Relaxed point defects in Pb4Zr3TiO12 (Pm)

Each is one defect in a periodic cell, named by the atoms that it adds and removes. Nearby atoms may have rearranged, and its site needn't be the most stable one. Unless it was free, the lattice is the bulk crystal's, which may come from another functional.

One O vacancy (O47Pb16Ti4Zr12, charge +2), loosely relaxed in r2SCAN:
79
Lattice="8.3105 0 5.8362 8.5351 0 -5.8078 0 11.5918 0" pbc="T T T"
O 6.947 4.465 -4.648
O 6.945 7.129 -4.649
O 8.776 -0.001 -3.408
Zr 6.53 0.003 -3.191
Zr 10.779 0.002 -3.183
Ti 6.424 5.798 -3.24
Ti 11.331 5.801 -3.23
Pb 8.41 2.918 -3.001
Pb 8.412 8.678 -3
O 11.031 1.541 -1.857
O 6.763 1.577 -1.908
O 10.98 4.43 -1.939
O 6.89 4.455 -1.916
O 6.887 7.14 -1.915
O 10.974 7.162 -1.938
O 6.764 10.017 -1.909
O 11.029 10.053 -1.858
O 4.513 3.034 -0.526
O 8.722 2.97 -0.481
O 12.952 3.074 -0.466
O 12.951 8.527 -0.471
O 4.511 8.564 -0.525
O 8.72 8.628 -0.484
Pb 4.076 5.798 -0.432
Zr 2.309 2.961 -0.265
Zr 6.513 2.962 -0.3
Zr 10.714 2.969 -0.305
Zr 14.958 2.963 -0.25
Zr 2.307 8.635 -0.265
Zr 6.51 8.634 -0.299
Zr 10.714 8.624 -0.306
Pb 8.338 5.796 -0.19
Zr 14.959 8.63 -0.249
Pb 12.566 5.795 -0.066
Pb 4.206 0.001 -0.029
Pb 8.375 0.002 -0.03
Pb 12.549 0 -0.033
O 2.522 1.408 1.025
O 6.671 1.403 0.993
O 10.919 1.419 1.018
O 15.149 1.416 1.042
O 2.516 10.188 1.023
O 6.669 10.191 0.992
O 10.919 10.17 1.021
O 15.143 10.182 1.039
O 6.76 4.442 1.15
O 10.913 4.448 1.142
O 2.531 4.471 1.13
O 2.527 7.12 1.126
O 10.911 7.143 1.139
O 6.763 7.152 1.149
O 12.851 0 2.43
O 4.459 11.587 2.406
O 8.643 11.587 2.405
O 8.74 5.796 2.53
O 12.966 5.797 2.544
Zr 6.475 0.004 2.642
Zr 10.661 0.003 2.648
O 4.629 5.802 2.602
Ti 6.521 5.8 2.576
Ti 10.53 5.799 2.571
Pb 8.34 2.96 2.84
Pb 12.464 2.958 2.816
Pb 8.342 8.644 2.84
Pb 12.465 8.641 2.816
Pb 4.178 2.845 2.864
Pb 4.187 8.76 2.866
O 6.593 1.601 3.917
O 10.842 1.571 3.943
O 10.866 4.431 3.932
O 10.863 7.163 3.931
O 6.588 9.991 3.912
O 10.844 10.022 3.94
O 6.765 4.447 3.953
O 6.763 7.147 3.953
O 8.617 2.963 5.345
O 8.616 8.641 5.343
Pb 8.231 5.797 5.494
Pb 8.301 0.001 5.824

One Zr vacancy (O48Pb16Ti4Zr11, charge -4), relaxed in r2SCAN:
79
Lattice="8.3105 0 5.8362 8.5351 0 -5.8078 0 11.5918 0" pbc="T T T"
O 6.897 4.439 -4.654
O 8.77 0.058 -3.407
O 8.928 5.919 -3.335
Ti 10.723 5.864 -3.291
Zr 6.594 0.009 -3.152
Ti 6.495 5.725 -3.186
Zr 10.773 11.51 -3.246
Pb 8.385 8.538 -3.021
Pb 12.598 2.8 -2.727
Pb 9.061 3.013 -2.625
O 10.971 4.416 -2.083
O 6.685 7.269 -2.025
O 10.929 9.916 -2.014
O 10.877 1.421 -1.877
O 6.631 1.531 -1.854
O 6.764 10.033 -1.874
O 6.808 4.511 -1.786
O 2.703 7.03 -1.756
O 11.08 7.129 -1.849
O 2.638 1.335 -1.698
O 8.743 8.481 -0.524
O 4.563 8.602 -0.485
Zr 6.451 2.94 -0.387
O 8.625 2.981 -0.435
O 13.048 3.087 -0.41
Zr 2.354 8.639 -0.353
O 12.932 8.696 -0.446
Zr 2.353 2.962 -0.345
O 4.468 3.139 -0.324
Pb 12.387 5.441 -0.338
Zr 10.74 8.644 -0.26
Zr 14.926 8.631 -0.282
Zr 6.598 8.66 -0.278
Zr 15.059 2.938 -0.2
Pb 4.242 5.789 -0.109
Pb 4.202 0.142 -0.037
Pb 12.533 0.213 -0.009
Pb 8.971 0.681 -0.029
Pb 8.561 5.509 0.001
O 2.465 10.316 0.806
O 15.031 1.276 0.939
O 2.381 4.632 0.931
O 10.821 10.32 0.862
O 6.689 1.455 1.038
O 2.566 1.51 1.093
O 10.86 4.635 1.131
O 6.739 7.085 1.081
O 15.161 7.136 1.098
O 15.237 10.094 1.092
O 10.886 1.413 1.167
O 6.827 4.4 1.195
O 2.621 7.3 1.207
O 6.686 10.016 1.196
O 10.892 7.326 1.304
Pb 12.187 3.046 2.212
O 4.605 5.772 2.446
O 12.889 11.488 2.369
O 4.474 11.569 2.422
O 8.703 0.085 2.483
O 13.017 5.759 2.543
Ti 6.395 5.791 2.581
Ti 10.578 5.818 2.636
O 8.775 5.919 2.563
Zr 6.522 11.586 2.558
Zr 10.714 11.517 2.694
Pb 8.227 3.001 2.777
Pb 12.696 8.371 2.839
Pb 8.291 8.547 2.756
Pb 4.163 8.521 2.853
O 10.766 4.253 3.782
O 6.575 7.291 3.829
O 10.842 9.814 3.777
O 6.62 1.599 3.912
O 6.717 4.462 3.961
O 6.752 10.163 4.062
O 8.633 2.927 5.35
O 8.655 8.483 5.323
Pb 8.199 11.535 5.714
Pb 8.277 5.793 5.773

One Ti vacancy (O48Pb16Ti3Zr12, charge -4), loosely relaxed in r2SCAN:
79
Lattice="8.3105 0 5.8362 8.5351 0 -5.8078 0 11.5918 0" pbc="T T T"
Pb 8.844 5.787 -5.531
O 8.801 11.582 -3.503
O 8.608 5.791 -3.269
Zr 6.68 0.001 -3.157
Zr 10.809 0.002 -3.169
Ti 6.484 5.798 -3.245
Pb 8.859 3.529 -2.902
Pb 8.872 8.051 -2.909
O 10.893 1.556 -1.897
O 6.712 4.364 -1.923
O 6.723 7.214 -1.915
O 10.91 10.056 -1.875
O 10.937 4.323 -1.767
O 10.936 7.278 -1.774
O 6.78 10.137 -1.767
O 6.797 1.441 -1.75
O 4.528 2.989 -0.469
O 4.529 8.582 -0.476
Zr 2.285 2.867 -0.388
Zr 6.534 2.967 -0.368
O 8.744 3.046 -0.426
O 12.94 2.983 -0.381
Pb 12.321 5.797 -0.402
Zr 6.538 8.624 -0.37
O 8.745 8.562 -0.424
O 12.942 8.589 -0.393
Zr 2.284 8.726 -0.384
Zr 10.774 2.867 -0.266
Zr 14.94 3.001 -0.264
Zr 14.942 8.591 -0.264
Zr 10.773 8.727 -0.264
Pb 8.301 0.003 -0.114
Pb 16.764 0.002 -0.02
Pb 4.034 5.799 0.019
Pb 8.46 5.793 0.032
Pb 4.202 11.588 -0.033
Pb 12.842 11.589 0.081
O 2.497 1.365 0.941
O 6.763 1.436 1.048
O 10.998 1.352 1.03
O 15.067 1.371 0.96
O 2.457 4.344 1.007
O 2.454 7.243 1.003
O 2.517 10.208 0.964
O 6.744 10.165 1.036
O 15.046 10.229 0.952
O 6.808 4.43 1.12
O 15.12 4.44 1.139
O 10.922 7.145 1.139
O 6.815 7.166 1.125
O 15.127 7.155 1.144
O 11.035 10.202 1.069
O 10.928 4.427 1.156
O 4.453 0.013 2.356
O 12.973 0.02 2.408
O 4.707 5.8 2.438
O 8.691 11.578 2.435
O 8.804 5.79 2.479
Zr 6.433 0.001 2.637
Zr 10.702 0.002 2.602
Ti 6.517 5.796 2.638
Ti 10.623 5.798 2.612
O 12.959 5.8 2.554
Pb 3.938 3.402 2.685
Pb 3.946 8.203 2.684
Pb 8.224 2.943 2.755
Pb 12.596 3.154 2.79
Pb 12.596 8.458 2.797
Pb 8.223 8.649 2.758
O 6.637 4.348 3.848
O 6.675 1.528 3.946
O 10.944 1.562 3.873
O 10.892 4.407 3.907
O 6.647 7.234 3.856
O 10.875 7.209 3.89
O 6.662 10.053 3.935
O 10.97 10.061 3.905
O 8.597 2.974 5.325
O 8.597 8.64 5.325

One Ti vacancy (O48Pb16Ti3Zr12, charge -3, atomic moments summing to 0.9 μB), loosely relaxed in r2SCAN:
79
Lattice="8.3105 0 5.8362 8.5351 0 -5.8078 0 11.5918 0" pbc="T T T"
Pb 8.835 5.788 -5.566
O 8.8 11.571 -3.51
Ti 6.477 5.798 -3.251
O 8.627 5.795 -3.277
Zr 6.685 0.001 -3.154
Zr 10.809 0.001 -3.176
Pb 8.886 3.574 -2.858
Pb 8.877 8.026 -2.869
O 10.866 1.584 -1.923
O 6.731 4.37 -1.928
O 6.741 7.207 -1.917
O 10.899 10.055 -1.874
O 10.927 4.337 -1.761
O 10.919 7.278 -1.782
O 6.784 10.13 -1.767
O 6.815 1.445 -1.75
O 4.527 2.993 -0.483
O 4.529 8.565 -0.483
Zr 2.281 2.864 -0.388
Zr 6.532 2.965 -0.368
O 12.94 2.995 -0.401
O 8.75 3.053 -0.441
Pb 12.327 5.804 -0.389
Zr 6.535 8.625 -0.367
O 8.75 8.557 -0.437
O 12.941 8.568 -0.414
Zr 2.279 8.726 -0.38
Zr 10.785 2.861 -0.257
Zr 14.949 2.995 -0.264
Zr 14.946 8.589 -0.262
Zr 10.783 8.729 -0.256
Pb 8.296 0.003 -0.112
Pb 16.765 0 -0.026
Pb 4.031 5.803 0.025
Pb 4.195 11.587 -0.037
Pb 8.461 5.8 0.052
Pb 12.861 11.588 0.091
O 2.489 1.357 0.927
O 15.031 10.228 0.949
O 10.997 1.343 1.022
O 6.769 1.443 1.049
O 15.061 1.368 0.956
O 2.443 4.337 1.018
O 2.446 7.244 1.007
O 2.519 10.201 0.967
O 6.745 10.159 1.037
O 6.807 4.427 1.12
O 15.139 4.441 1.141
O 10.921 7.142 1.139
O 15.139 7.148 1.145
O 6.811 7.168 1.129
O 11.057 10.19 1.081
O 10.936 4.422 1.161
O 4.448 0.018 2.359
O 12.977 0.026 2.412
O 4.701 5.8 2.447
O 8.691 11.572 2.437
O 8.8 5.786 2.483
Zr 10.701 0.002 2.603
Ti 6.521 5.797 2.644
Ti 10.618 5.799 2.617
O 12.96 5.801 2.553
Zr 6.427 11.59 2.635
Pb 8.206 2.94 2.741
Pb 3.939 3.415 2.687
Pb 3.942 8.201 2.683
Pb 12.578 3.149 2.8
Pb 12.574 8.469 2.803
Pb 8.21 8.655 2.75
O 6.638 4.348 3.848
O 6.676 1.528 3.945
O 10.95 1.569 3.864
O 10.894 4.411 3.911
O 6.653 7.229 3.862
O 10.873 7.21 3.891
O 6.656 10.048 3.933
O 10.981 10.064 3.911
O 8.594 2.972 5.317
O 8.592 8.644 5.322

One Pb vacancy (O48Pb15Ti4Zr12, charge -2), loosely relaxed in r2SCAN:
79
Lattice="8.3105 0 5.8362 8.5351 0 -5.8078 0 11.5918 0" pbc="T T T"
O 8.912 5.802 -3.345
Zr 6.644 11.58 -3.279
O 8.767 0.018 -3.18
Zr 10.736 0.001 -3.225
Ti 6.515 5.787 -3.237
Ti 10.705 5.795 -3.211
Pb 8.394 2.949 -3.007
Pb 8.404 8.576 -3.001
O 6.771 4.361 -1.961
O 10.97 7.213 -1.95
O 11.038 1.547 -1.888
O 10.985 4.391 -1.939
O 6.788 7.19 -1.931
O 6.767 10.032 -1.865
O 11.041 10.053 -1.881
O 6.767 1.521 -1.832
O 4.513 3.009 -0.49
O 8.742 2.988 -0.486
O 12.962 3.048 -0.501
O 12.962 8.532 -0.511
O 4.516 8.576 -0.492
O 8.744 8.59 -0.481
Zr 2.293 2.91 -0.3
Zr 10.756 2.947 -0.313
Zr 14.989 2.887 -0.27
Zr 6.516 2.95 -0.306
Zr 6.52 8.646 -0.307
Zr 10.757 8.646 -0.313
Zr 2.294 8.684 -0.3
Zr 14.988 8.703 -0.273
Pb 8.334 0.011 -0.11
Pb 4.131 5.796 -0.071
Pb 8.43 5.802 -0.01
Pb 12.66 5.793 -0.04
Pb 12.63 11.589 0.021
Pb 4.279 11.59 0.06
O 2.563 1.43 1.037
O 6.685 1.402 0.998
O 10.963 1.408 1.008
O 2.564 10.159 1.041
O 6.668 10.213 0.973
O 10.972 10.177 1.014
O 2.513 4.45 1.076
O 6.779 4.449 1.11
O 10.971 4.441 1.106
O 15.163 4.474 1.098
O 2.512 7.137 1.068
O 10.974 7.146 1.102
O 15.173 7.143 1.124
O 6.787 7.157 1.127
O 14.974 10.092 1.124
O 14.996 1.541 1.173
O 12.875 0.007 2.441
O 4.518 11.59 2.399
O 8.675 11.589 2.367
O 4.579 5.8 2.45
O 8.857 5.796 2.467
O 13.027 5.795 2.462
Ti 6.365 5.795 2.613
Ti 10.66 5.794 2.625
Zr 10.675 0 2.652
Zr 6.535 11.588 2.682
Pb 4.148 2.963 2.842
Pb 12.554 2.96 2.838
Pb 8.311 3.062 2.834
Pb 8.323 8.512 2.834
Pb 4.143 8.635 2.837
Pb 12.553 8.627 2.835
O 6.61 1.625 3.882
O 10.859 1.584 3.913
O 6.666 4.413 3.872
O 10.908 4.4 3.904
O 6.676 7.161 3.89
O 10.905 7.195 3.898
O 6.609 9.943 3.859
O 10.867 10.009 3.914
O 8.61 3.086 5.32
O 8.612 8.51 5.321
Pb 8.278 5.796 5.747

One interstitial O atom (O49Pb16Ti4Zr12, charge -2), loosely relaxed in r2SCAN:
81
Lattice="8.3105 0 5.8362 8.5351 0 -5.8078 0 11.5918 0" pbc="T T T"
O 6.928 7.175 -4.689
O 6.719 9.913 -4.49
O 8.772 11.567 -3.432
O 8.919 5.643 -3.256
Pb 8.252 8.647 -3.273
Zr 6.596 0.001 -3.206
Zr 10.753 0.01 -3.175
Ti 6.48 5.85 -3.234
Ti 10.702 5.811 -3.172
Pb 8.446 3.179 -3.055
O 6.703 4.377 -1.962
O 10.91 1.601 -1.886
O 11.083 4.402 -1.895
O 6.801 7.223 -1.883
O 10.897 7.146 -1.816
O 2.706 10.075 -1.837
O 6.825 10.086 -1.802
O 10.959 10.118 -1.8
O 6.841 1.453 -1.737
O 14.852 10.95 -0.93
O 4.534 2.9 -0.484
O 8.733 3.191 -0.475
O 12.976 8.476 -0.538
Zr 14.972 8.881 -0.509
O 12.935 2.791 -0.395
Zr 2.308 2.972 -0.3
Zr 6.522 2.968 -0.312
Zr 10.737 2.975 -0.272
Zr 14.941 2.99 -0.318
O 4.52 8.496 -0.283
Zr 2.306 8.712 -0.32
Zr 6.519 8.674 -0.294
Zr 10.707 8.714 -0.328
Pb 12.622 5.962 -0.169
Pb 8.264 0.017 -0.09
Pb 12.692 0.161 -0.084
Pb 8.401 5.792 -0.062
Pb 4.104 5.897 -0.132
O 8.717 8.704 -0.141
Pb 4.305 0.003 0.055
O 6.498 10.416 0.84
O 2.57 10.204 1.046
O 15.134 1.436 1.061
O 2.572 1.49 1.09
O 6.832 1.536 1.147
O 10.726 1.468 1.094
O 6.736 4.48 1.125
O 11.02 4.473 1.135
O 15.123 4.483 1.112
O 2.408 7.117 1.092
O 11.048 7.205 1.146
O 11.081 10.095 1.148
O 2.628 4.417 1.172
O 6.799 7.185 1.201
O 12.893 0.223 2.441
O 8.908 5.809 2.428
O 4.49 0.072 2.492
O 13.014 5.904 2.507
O 8.644 11.34 2.53
Pb 8.219 2.95 2.649
Ti 6.38 5.82 2.645
Ti 10.702 5.768 2.609
O 4.603 5.984 2.555
Pb 8.455 8.39 2.618
Zr 10.657 11.57 2.634
Pb 4.036 2.944 2.718
Pb 4.149 8.58 2.707
Pb 12.498 8.587 2.653
Pb 12.522 2.876 2.833
Zr 6.49 11.414 2.812
O 6.444 9.322 3.191
O 6.845 1.627 3.932
O 6.646 4.346 3.875
O 10.911 7.207 3.944
O 10.788 1.564 3.955
O 10.945 4.436 3.964
O 6.832 6.989 4.069
O 8.597 8.778 5.365
O 8.625 2.982 5.554
Pb 8.313 0.276 5.679
Pb 8.202 5.891 5.69

One interstitial O atom (O49Pb16Ti4Zr12, charge -1, atomic moments summing to 0.9 μB), loosely relaxed in r2SCAN:
81
Lattice="8.3105 0 5.8362 8.5351 0 -5.8078 0 11.5918 0" pbc="T T T"
O 6.929 7.157 -4.693
O 6.668 9.893 -4.479
O 8.78 11.546 -3.475
O 8.919 5.649 -3.267
Zr 6.598 0.007 -3.216
Zr 10.767 0.013 -3.178
Ti 6.475 5.842 -3.219
Ti 10.703 5.805 -3.179
Pb 8.27 8.656 -3.232
Pb 8.456 3.185 -3.04
O 10.894 1.614 -1.904
O 6.708 4.393 -1.946
O 11.076 4.419 -1.876
O 6.811 7.229 -1.883
O 6.854 1.483 -1.774
O 10.902 7.172 -1.84
O 6.846 10.106 -1.795
O 10.986 10.116 -1.8
O 14.921 10.831 -1.035
O 4.531 2.894 -0.48
O 8.73 3.205 -0.466
O 12.97 8.449 -0.519
O 12.928 2.81 -0.41
Zr 14.965 8.781 -0.403
Zr 2.314 2.981 -0.303
Zr 6.523 2.969 -0.316
Zr 10.733 2.983 -0.278
Zr 14.933 2.978 -0.316
O 4.522 8.494 -0.332
Zr 2.307 8.704 -0.317
Zr 6.518 8.676 -0.292
Zr 10.71 8.706 -0.31
Pb 12.602 5.937 -0.176
O 8.721 8.717 -0.151
Pb 8.397 5.796 -0.057
Pb 4.114 5.89 -0.135
Pb 8.282 11.582 -0.118
Pb 12.643 0.163 -0.036
Pb 4.288 11.59 0.027
O 6.501 10.405 0.857
O 10.769 1.424 1.04
O 15.114 1.353 0.978
O 2.53 1.451 1.041
O 6.836 1.536 1.129
O 6.728 4.495 1.128
O 15.122 4.456 1.13
O 2.436 7.121 1.102
O 11.028 7.194 1.146
O 11.097 10.108 1.141
O 2.597 10.182 1.064
O 2.615 4.413 1.18
O 11.012 4.455 1.157
O 6.784 7.229 1.24
O 8.896 5.817 2.435
O 4.484 0.136 2.466
O 12.895 0.231 2.45
O 13.011 5.908 2.524
O 8.645 11.374 2.499
Ti 6.374 5.82 2.647
Ti 10.695 5.771 2.613
O 4.6 5.961 2.572
Zr 10.65 11.577 2.637
Pb 4.048 2.941 2.737
Pb 8.235 2.987 2.662
Pb 8.485 8.364 2.669
Pb 4.079 8.564 2.734
Pb 12.508 8.589 2.677
Zr 6.492 11.516 2.724
Pb 12.527 2.895 2.839
O 6.428 9.436 3.298
O 6.811 1.635 3.906
O 10.774 1.588 3.927
O 6.662 4.361 3.894
O 10.883 7.218 3.937
O 10.943 4.449 3.977
O 10.988 10.089 4.005
O 6.837 7.02 4.061
O 8.598 8.754 5.388
O 8.621 2.944 5.539
Pb 8.406 0.302 5.687
Pb 8.213 5.852 5.695

One interstitial Zr atom (O48Pb16Ti4Zr13, charge +4), loosely relaxed in r2SCAN:
81
Lattice="8.3105 0 5.8362 8.5351 0 -5.8078 0 11.5918 0" pbc="T T T"
O 6.919 4.4 -4.605
O 6.817 7.16 -4.576
O 8.763 0.124 -3.366
Ti 10.64 5.798 -3.392
Zr 10.761 11.512 -3.183
Zr 6.561 11.575 -3.212
Ti 6.685 5.744 -3.142
O 8.887 5.913 -3.113
Pb 8.381 8.593 -3.115
Pb 8.505 2.85 -3.006
O 4.818 5.685 -3.037
Pb 4.32 8.824 -2.901
O 11.136 4.358 -2.08
O 10.996 9.851 -2.028
O 6.703 1.536 -1.88
O 11.513 6.877 -1.862
O 6.742 9.972 -1.948
O 11.171 1.415 -1.77
O 6.965 4.396 -1.829
Zr 13.082 5.176 -1.774
O 6.817 7.118 -1.767
O 8.852 2.89 -0.544
O 12.993 3.47 -0.468
Pb 8.537 5.828 -0.496
O 8.767 8.516 -0.54
O 4.494 8.817 -0.436
Zr 2.253 2.929 -0.319
Zr 6.534 2.933 -0.339
Zr 10.835 2.993 -0.335
O 4.524 3.178 -0.309
Pb 4.175 5.671 -0.332
Zr 2.262 8.608 -0.3
Zr 14.901 8.579 -0.315
Zr 6.571 8.677 -0.315
Zr 10.753 8.708 -0.307
Zr 14.982 2.902 -0.25
Pb 8.475 0.068 -0.058
O 12.893 8.763 -0.132
Pb 4.175 11.437 -0.122
Pb 12.662 11.505 -0.061
Pb 12.636 6.203 0.755
O 2.293 10.341 0.838
O 10.673 10.351 0.837
O 2.263 4.623 0.938
O 6.809 10.263 0.942
O 14.927 1.339 1.003
O 15.275 10.124 1.024
O 6.726 1.516 1.1
O 11.136 1.556 1.102
O 7.025 4.477 1.061
O 2.505 1.547 1.151
O 10.871 4.53 1.235
O 6.808 7.281 1.216
O 2.47 7.338 1.292
O 10.793 7.278 1.364
O 4.755 5.598 2.116
O 4.458 0.01 2.297
Ti 6.71 5.823 2.311
O 8.671 0.111 2.442
O 12.849 11.291 2.426
Pb 4.254 2.427 2.462
Zr 10.705 0.064 2.603
Zr 6.496 11.505 2.621
Pb 8.23 2.798 2.715
Pb 12.444 3.103 2.701
Pb 4.222 8.415 2.719
Ti 10.401 5.809 2.772
Pb 8.594 8.781 2.776
O 8.606 5.952 2.854
O 10.705 9.948 3.804
O 6.504 1.507 3.939
O 6.506 4.38 3.877
O 10.821 4.371 3.932
O 6.642 9.938 3.902
O 10.929 1.501 4.022
O 6.037 6.906 4.088
O 10.868 7.095 4.079
O 8.561 8.417 5.228
O 8.546 2.946 5.329
Pb 8.183 5.741 5.56
Pb 8.317 11.511 5.797

One interstitial Zr atom (O48Pb16Ti4Zr13, charge +5, atomic moments summing to 0.9 μB), loosely relaxed in r2SCAN:
81
Lattice="8.3105 0 5.8362 8.5351 0 -5.8078 0 11.5918 0" pbc="T T T"
O 6.91 4.401 -4.617
O 6.789 7.157 -4.579
O 8.766 0.128 -3.36
Ti 10.63 5.784 -3.403
Ti 6.693 5.738 -3.158
Zr 10.767 11.504 -3.177
Zr 6.56 11.575 -3.203
O 4.799 5.71 -3.083
O 8.878 5.919 -3.123
Pb 8.378 8.598 -3.106
Pb 8.503 2.843 -3.016
Pb 4.339 8.833 -2.881
O 11.132 4.357 -2.105
O 11.021 9.844 -2.017
O 6.703 1.54 -1.88
O 6.725 9.962 -1.948
O 11.183 1.412 -1.766
O 6.957 4.396 -1.848
Zr 13.082 5.189 -1.774
O 11.537 6.856 -1.821
O 6.82 7.106 -1.772
O 2.564 7.068 -1.739
O 8.852 2.89 -0.548
O 12.996 3.493 -0.477
Pb 8.546 5.823 -0.512
O 8.761 8.517 -0.539
Zr 10.834 2.996 -0.357
O 4.488 8.81 -0.407
Zr 2.25 2.914 -0.323
Zr 6.532 2.94 -0.349
Zr 14.98 2.897 -0.252
O 4.524 3.212 -0.307
Pb 4.163 5.656 -0.341
Zr 2.259 8.599 -0.286
Zr 14.922 8.594 -0.299
Zr 6.566 8.668 -0.305
Zr 10.73 8.736 -0.295
Pb 8.462 0.078 -0.064
O 12.887 8.684 -0.059
Pb 4.182 11.424 -0.117
Pb 12.656 11.542 -0.06
Pb 12.616 6.285 0.752
O 2.286 10.331 0.848
O 10.667 10.372 0.842
O 2.258 4.65 0.904
O 6.816 10.257 0.948
O 14.921 1.339 1.006
O 7.045 4.484 1.039
O 15.276 10.126 1.031
O 2.507 1.54 1.149
O 6.712 1.525 1.1
O 11.145 1.576 1.102
O 10.916 4.569 1.205
O 6.801 7.287 1.24
O 2.483 7.343 1.327
O 10.797 7.294 1.378
O 4.748 5.56 2.099
Ti 6.73 5.799 2.293
O 4.459 11.59 2.294
O 8.671 0.126 2.445
O 12.847 11.289 2.422
Pb 4.27 2.421 2.459
Zr 10.705 0.066 2.616
Zr 6.496 11.496 2.622
Pb 8.239 2.786 2.716
Pb 12.471 3.099 2.684
Pb 4.23 8.411 2.72
Ti 10.401 5.807 2.766
Pb 8.584 8.776 2.771
O 8.607 5.962 2.856
O 10.707 9.95 3.82
O 6.49 1.507 3.931
O 6.51 4.384 3.863
O 10.827 4.363 3.91
O 6.631 9.918 3.896
O 10.945 1.505 4.024
O 5.985 6.893 4.11
O 8.554 8.391 5.236
O 8.547 2.934 5.327
Pb 8.189 5.727 5.544
Pb 8.324 11.523 5.808

One interstitial Zr atom (O48Pb16Ti4Zr13, charge +3, atomic moments summing to 0.9 μB), loosely relaxed in r2SCAN:
81
Lattice="8.3105 0 5.8362 8.5351 0 -5.8078 0 11.5918 0" pbc="T T T"
O 6.951 4.39 -4.61
O 6.854 7.151 -4.583
O 8.776 0.132 -3.375
Ti 10.67 5.796 -3.362
Zr 10.772 11.509 -3.188
Zr 6.573 11.57 -3.205
O 4.825 5.672 -3.069
Ti 6.683 5.741 -3.144
O 8.909 5.905 -3.11
Pb 8.394 8.581 -3.102
Pb 8.515 2.866 -2.991
Pb 4.342 8.817 -2.914
O 11.155 4.374 -2.071
O 11.009 9.874 -2.022
O 6.732 9.96 -1.967
O 6.715 1.531 -1.882
O 11.171 1.429 -1.789
O 6.973 4.39 -1.839
Zr 13.16 5.204 -1.77
O 11.463 6.948 -1.824
O 6.824 7.115 -1.775
O 8.855 2.887 -0.535
O 13.002 3.452 -0.458
O 8.77 8.531 -0.541
Pb 8.478 5.829 -0.399
O 4.484 8.824 -0.433
Zr 2.255 2.928 -0.323
Zr 6.525 2.946 -0.336
Zr 10.844 3.013 -0.341
O 4.514 3.172 -0.327
Pb 4.203 5.677 -0.294
Zr 2.255 8.615 -0.318
Zr 14.908 8.588 -0.304
Zr 6.565 8.668 -0.294
Zr 10.76 8.684 -0.337
Zr 14.987 2.893 -0.237
Pb 8.478 0.074 -0.071
O 12.903 8.778 -0.074
Pb 4.179 11.453 -0.137
Pb 12.656 11.491 -0.07
Pb 12.597 6.164 0.733
O 2.295 10.351 0.826
O 10.682 10.358 0.825
O 2.243 4.633 0.919
O 6.817 10.282 0.93
O 14.945 1.318 1
O 15.298 10.123 1.031
O 2.53 1.54 1.144
O 6.726 1.516 1.095
O 11.136 1.562 1.098
O 6.953 4.452 1.051
O 10.879 4.521 1.222
O 6.764 7.344 1.225
O 2.433 7.358 1.286
O 10.797 7.278 1.356
O 4.59 5.69 2.109
O 4.467 0.016 2.291
O 8.673 0.137 2.43
Ti 6.66 5.808 2.38
O 12.858 11.28 2.409
Pb 4.248 2.429 2.493
Zr 10.7 0.052 2.593
Zr 6.503 11.496 2.619
Pb 8.22 2.824 2.711
Pb 12.445 3.091 2.709
Pb 4.22 8.381 2.661
Pb 8.553 8.705 2.727
Ti 10.393 5.817 2.773
O 8.617 5.997 2.813
O 10.724 9.95 3.794
O 6.493 1.501 3.927
O 6.548 4.33 3.901
O 10.791 4.343 3.914
O 6.63 9.92 3.888
O 10.948 1.481 4.024
O 6.027 6.928 4.116
O 10.876 7.083 4.084
O 8.558 8.398 5.206
O 8.557 2.871 5.35
Pb 8.244 5.748 5.628
Pb 8.319 11.533 5.793

One interstitial Ti atom (O48Pb16Ti5Zr12, charge +4), loosely relaxed in r2SCAN:
81
Lattice="8.3105 0 5.8362 8.5351 0 -5.8078 0 11.5918 0" pbc="T T T"
O 6.935 4.424 -4.634
O 6.899 7.187 -4.565
O 8.762 11.591 -3.351
Ti 10.738 5.816 -3.276
O 4.759 5.821 -3.208
Ti 6.586 5.784 -3.192
O 8.954 5.76 -3.157
Zr 6.553 11.57 -3.2
Zr 10.767 11.564 -3.202
Pb 8.439 2.895 -3.059
Pb 8.358 8.606 -3.137
O 6.671 9.92 -2.014
O 6.867 4.419 -1.869
O 11.361 4.583 -1.917
O 11.056 7.236 -1.853
O 11.114 10.067 -1.879
O 6.726 1.519 -1.84
O 11.111 1.513 -1.816
Ti 13.362 5.052 -1.783
O 6.874 7.138 -1.785
O 8.884 3.15 -0.591
Pb 8.559 5.641 -0.552
O 13.078 3.458 -0.482
O 4.491 8.826 -0.458
Zr 10.892 2.988 -0.394
O 8.693 8.888 -0.425
Zr 2.279 2.918 -0.323
Zr 6.54 2.927 -0.346
Zr 15.031 2.855 -0.254
Zr 14.915 8.534 -0.316
Zr 2.3 8.622 -0.274
Zr 6.561 8.649 -0.317
Zr 10.699 8.669 -0.344
O 4.529 3.147 -0.24
Pb 4.175 5.664 -0.218
O 12.898 8.732 -0.168
Pb 12.624 11.393 -0.152
Pb 4.348 11.334 -0.092
Pb 8.568 11.417 -0.102
Pb 0.081 5.663 -0.027
Pb 12.466 6.094 0.517
O 6.603 10.387 0.823
O 2.385 10.286 0.918
O 10.751 10.387 0.857
O 2.336 4.596 0.997
O 6.965 4.581 1.004
O 15.227 10.112 0.992
O 15.09 1.378 1.074
O 2.454 1.552 1.139
O 11.111 1.614 1.089
O 6.694 1.654 1.212
O 2.551 7.267 1.235
O 10.898 4.537 1.254
O 10.781 7.286 1.313
O 6.697 7.373 1.314
O 4.484 0.077 2.31
O 4.68 5.585 2.28
Ti 6.767 5.87 2.32
Pb 4.299 2.485 2.356
O 12.85 11.354 2.427
O 8.67 11.579 2.369
Zr 10.742 0.072 2.592
Zr 6.524 11.493 2.622
Pb 8.284 2.789 2.686
Pb 12.418 3.11 2.655
Ti 10.436 5.84 2.789
O 8.611 5.951 2.849
Pb 4.168 8.465 2.792
Pb 8.694 8.809 2.828
Pb 12.63 8.776 2.872
O 6.484 4.242 3.746
O 6.592 9.856 3.839
O 10.71 9.981 3.821
O 10.855 1.607 3.931
O 6.659 1.427 4.009
O 10.892 4.45 3.973
O 10.871 7.159 4.036
O 5.959 6.726 4.162
O 8.578 8.497 5.241
O 8.575 3.101 5.324
Pb 8.317 11.452 5.816
